Relaxed structures from a DFT study of a single Cu adatom on Ta(110) with Pt in a quarter of its top layer

They can include metastable forms and reference structures, such as a clean host or a free molecule. Learned potentials proposed many of the starting structures, and made any amorphous part.

A clean slab (Pt4Ta60), relaxed in r2SCAN+rVV10 with the first 32 atoms held:
64
Lattice="11.4114 0 0 -3.8038 10.7588 0 0 0 22.5" pbc="T T F"
Ta 0 0 2
Ta 2.853 0 2
Ta 5.706 0 2
Ta 8.559 0 2
Ta -0.951 2.69 2
Ta 1.902 2.69 2
Ta 4.755 2.69 2
Ta 7.608 2.69 2
Ta -1.902 5.38 2
Ta 0.951 5.379 2
Ta 3.804 5.38 2
Ta 6.657 5.379 2
Ta -2.853 8.069 2
Ta 0 8.069 2
Ta 2.853 8.069 2
Ta 5.706 8.069 2
Ta 0.951 1.345 4.329
Ta 3.804 1.345 4.329
Ta 6.657 1.345 4.329
Ta 9.51 1.345 4.329
Ta 0 4.035 4.329
Ta 2.853 4.035 4.329
Ta 5.706 4.035 4.329
Ta 8.559 4.035 4.329
Ta -0.951 6.724 4.329
Ta 1.902 6.724 4.329
Ta 4.755 6.724 4.329
Ta 7.608 6.724 4.329
Ta -1.902 9.414 4.329
Ta 0.951 9.414 4.329
Ta 3.804 9.414 4.329
Ta 6.657 9.414 4.329
Ta 1.908 2.698 6.636
Ta 4.721 2.714 6.648
Ta 7.613 2.698 6.636
Ta 10.427 2.714 6.648
Ta 0.985 5.356 6.648
Ta 3.798 5.371 6.636
Ta 6.691 5.356 6.648
Ta 9.504 5.371 6.636
Ta 0.006 8.077 6.636
Ta 2.819 8.093 6.648
Ta 5.711 8.077 6.636
Ta 8.525 8.093 6.648
Ta -0.917 10.735 6.648
Ta 4.789 10.735 6.648
Ta 1.896 10.751 6.636
Ta 7.602 10.751 6.636
Pt 0.951 1.345 8.73
Pt 6.657 1.345 8.73
Pt -0.951 6.724 8.73
Pt 4.755 6.724 8.73
Ta 3.804 1.345 8.899
Ta 9.51 1.345 8.899
Ta 0 4.035 8.899
Ta 2.853 4.035 8.86
Ta 5.706 4.035 8.899
Ta 8.559 4.035 8.86
Ta 1.902 6.724 8.899
Ta 7.608 6.724 8.899
Ta -1.902 9.414 8.899
Ta 0.951 9.414 8.86
Ta 3.804 9.414 8.899
Ta 6.657 9.414 8.86

A clean slab (Pt4Ta60), relaxed in PBEsol with the first 32 atoms held:
64
Lattice="11.3674 0 0 -3.7891 10.7173 0 0 0 22.4132" pbc="T T F"
Ta 0 0 1.992
Ta 2.842 0 1.992
Ta 5.684 0 1.992
Ta 8.526 0 1.992
Ta -0.947 2.679 1.992
Ta 1.895 2.679 1.992
Ta 4.736 2.679 1.992
Ta 7.578 2.679 1.992
Ta -1.895 5.359 1.992
Ta 0.947 5.359 1.992
Ta 3.789 5.359 1.992
Ta 6.631 5.359 1.992
Ta -2.842 8.038 1.992
Ta 0 8.038 1.992
Ta 2.842 8.038 1.992
Ta 5.684 8.038 1.992
Ta 0.947 1.34 4.313
Ta 3.789 1.34 4.313
Ta 6.631 1.34 4.313
Ta 9.473 1.34 4.313
Ta 0 4.019 4.313
Ta 2.842 4.019 4.313
Ta 5.684 4.019 4.313
Ta 8.525 4.019 4.313
Ta -0.947 6.698 4.313
Ta 1.895 6.698 4.313
Ta 4.736 6.698 4.313
Ta 7.578 6.698 4.313
Ta -1.895 9.378 4.313
Ta 0.947 9.378 4.313
Ta 3.789 9.378 4.313
Ta 6.631 9.378 4.313
Ta 1.903 2.691 6.611
Ta 4.707 2.7 6.624
Ta 7.586 2.691 6.611
Ta 10.39 2.7 6.624
Ta 0.977 5.338 6.624
Ta 3.781 5.347 6.611
Ta 6.661 5.338 6.624
Ta 9.465 5.347 6.611
Ta 0.008 8.049 6.611
Ta 5.692 8.049 6.611
Ta 2.812 8.059 6.624
Ta 8.496 8.059 6.624
Ta -0.918 10.696 6.624
Ta 1.887 10.706 6.611
Ta 4.766 10.696 6.624
Ta 7.57 10.706 6.611
Pt 0.947 1.34 8.703
Pt 6.631 1.34 8.703
Pt -0.947 6.698 8.703
Pt 4.736 6.698 8.703
Ta 2.842 4.019 8.825
Ta 8.525 4.019 8.825
Ta 0.947 9.378 8.825
Ta 6.631 9.378 8.825
Ta 3.789 1.34 8.851
Ta 9.473 1.34 8.851
Ta 0 4.019 8.851
Ta 5.684 4.019 8.851
Ta 1.895 6.698 8.851
Ta 7.578 6.698 8.851
Ta -1.895 9.378 8.851
Ta 3.789 9.378 8.851

A clean slab (Pt4Ta60), relaxed in RPBE with the first 32 atoms held:
64
Lattice="11.5673 0 0 -3.8558 10.9058 0 0 0 22.8073" pbc="T T F"
Ta 0 0 2.027
Ta 2.892 0 2.027
Ta 5.784 0 2.027
Ta 8.675 0 2.027
Ta -0.964 2.727 2.027
Ta 1.928 2.727 2.027
Ta 4.82 2.727 2.027
Ta 7.712 2.727 2.027
Ta -1.928 5.453 2.027
Ta 0.964 5.453 2.027
Ta 3.856 5.453 2.027
Ta 6.748 5.453 2.027
Ta -2.892 8.179 2.027
Ta 0 8.179 2.027
Ta 2.892 8.179 2.027
Ta 5.784 8.179 2.027
Ta 0.964 1.363 4.388
Ta 3.856 1.363 4.388
Ta 6.748 1.363 4.388
Ta 9.639 1.363 4.388
Ta 0 4.09 4.388
Ta 2.892 4.09 4.388
Ta 5.784 4.09 4.388
Ta 8.675 4.09 4.388
Ta -0.964 6.816 4.388
Ta 1.928 6.816 4.388
Ta 4.82 6.816 4.388
Ta 7.712 6.816 4.388
Ta -1.928 9.543 4.388
Ta 0.964 9.543 4.388
Ta 3.856 9.543 4.388
Ta 6.748 9.543 4.388
Ta 1.935 2.736 6.727
Ta 7.719 2.736 6.727
Ta 4.786 2.751 6.738
Ta 10.57 2.751 6.738
Ta 0.998 5.429 6.738
Ta 3.849 5.443 6.727
Ta 6.782 5.429 6.738
Ta 9.633 5.443 6.727
Ta 0.007 8.189 6.727
Ta 2.858 8.203 6.738
Ta 5.791 8.189 6.727
Ta 8.642 8.203 6.738
Ta -0.93 10.882 6.738
Ta 1.921 10.896 6.727
Ta 4.854 10.882 6.738
Ta 7.705 10.896 6.727
Pt 0.964 1.363 8.855
Pt 6.748 1.363 8.855
Pt -0.964 6.816 8.855
Pt 4.82 6.816 8.855
Ta 3.856 1.363 8.998
Ta 9.639 1.363 8.998
Ta 0 4.09 8.998
Ta 2.892 4.09 8.971
Ta 5.784 4.09 8.998
Ta 8.675 4.09 8.971
Ta 1.928 6.816 8.998
Ta 7.712 6.816 8.998
Ta -1.928 9.543 8.998
Ta 0.964 9.543 8.971
Ta 3.856 9.543 8.998
Ta 6.748 9.543 8.971
